Relaxed structures: Im-3m W(110) on Cmcm InBr(010)

6 cells of W(110) on 2 of InBr(010), with [1-10] along [100]; the film is strained by +0.7% and −4.2% in the plane and +1.5% along its normal. The learned potential PET-MAD placed the film on the substrate, for up to three pairs of terminations. DFT then relaxed up to 6 Å on each side of the interface, with the rest of the substrate held and the rest of the film rigid, and the same atoms of each slab alone.

The interface (Br16In16W36), relaxed in r2SCAN+rVV10:
68
Lattice="4.4992 0 0 0 9.0797 0 0 0 50.4" pbc="T T F"
In 0.002 3.402 7.407
In 0.002 7.942 7.407
Br 2.249 1.142 7.995
Br 2.249 5.682 7.995
Br 0 3.412 10.398
Br 0 7.952 10.398
In 2.25 1.138 10.979
In 2.25 5.678 10.979
In 2.25 3.405 13.551
In 2.25 7.945 13.551
Br 0 1.135 14.144
Br 0 5.675 14.144
Br 2.25 3.405 16.536
Br 2.25 7.945 16.536
In 0 1.135 17.129
In 0 5.675 17.129
In 0 3.405 19.658
In 0 7.945 19.658
Br 2.25 1.135 20.252
Br 2.25 5.675 20.252
Br 0 3.405 22.643
Br 0 7.945 22.643
In 2.25 1.135 23.237
In 2.25 5.675 23.237
In 2.291 3.403 25.72
In 2.174 7.944 25.71
Br 4.484 1.136 26.404
Br 4.474 5.674 26.402
Br 2.331 3.405 28.606
Br 2.114 7.939 28.592
In 0.007 1.089 29.294
In 4.435 5.645 29.291
W 3.31 0.414 31.809
W 1.093 1.95 31.811
W 3.325 3.449 31.8
W 1.094 4.955 31.809
W 3.312 6.489 31.811
W 1.079 7.989 31.803
W 1.085 0.423 34.018
W 3.321 1.941 34.019
W 1.067 3.451 34.043
W 3.319 4.962 34.017
W 1.083 6.481 34.019
W 3.336 7.991 34.043
W 3.328 0.425 36.294
W 1.076 1.937 36.293
W 3.328 3.451 36.293
W 1.075 4.965 36.293
W 3.328 6.477 36.293
W 1.076 7.991 36.293
W 1.077 0.424 38.558
W 3.327 1.938 38.558
W 1.077 3.451 38.558
W 3.327 4.964 38.558
W 1.077 6.478 38.558
W 3.327 7.991 38.558
W 3.326 0.423 40.815
W 1.077 1.937 40.815
W 3.326 3.45 40.815
W 1.077 4.963 40.815
W 3.326 6.476 40.815
W 1.077 7.99 40.815
W 1.074 0.422 43.01
W 3.324 1.935 43.01
W 1.074 3.449 43.01
W 3.324 4.962 43.01
W 1.074 6.475 43.01
W 3.324 7.988 43.01

The strained slab of Im-3m W(110) alone (W36), relaxed in r2SCAN+rVV10:
36
Lattice="4.4992 0 0 0 9.0797 0 0 0 25.6" pbc="T T F"
W 3.325 0.418 7.189
W 1.075 1.932 7.189
W 3.325 3.445 7.189
W 1.075 4.958 7.189
W 3.324 6.472 7.189
W 1.075 7.985 7.189
W 1.075 0.42 9.396
W 3.325 1.933 9.396
W 1.075 3.446 9.396
W 3.325 4.96 9.396
W 1.075 6.473 9.396
W 3.325 7.986 9.396
W 3.325 0.42 11.669
W 1.075 1.933 11.669
W 3.325 3.447 11.669
W 1.076 4.96 11.669
W 3.325 6.473 11.669
W 1.076 7.987 11.669
W 1.076 0.42 13.937
W 3.325 1.934 13.937
W 1.076 3.447 13.937
W 3.325 4.96 13.937
W 1.076 6.474 13.937
W 3.325 7.987 13.937
W 3.325 0.419 16.193
W 1.075 1.933 16.193
W 3.325 3.446 16.193
W 1.075 4.959 16.193
W 3.325 6.473 16.193
W 1.075 7.986 16.193
W 1.073 0.418 18.388
W 3.323 1.931 18.388
W 1.073 3.445 18.388
W 3.323 4.958 18.388
W 1.073 6.471 18.388
W 3.323 7.984 18.388
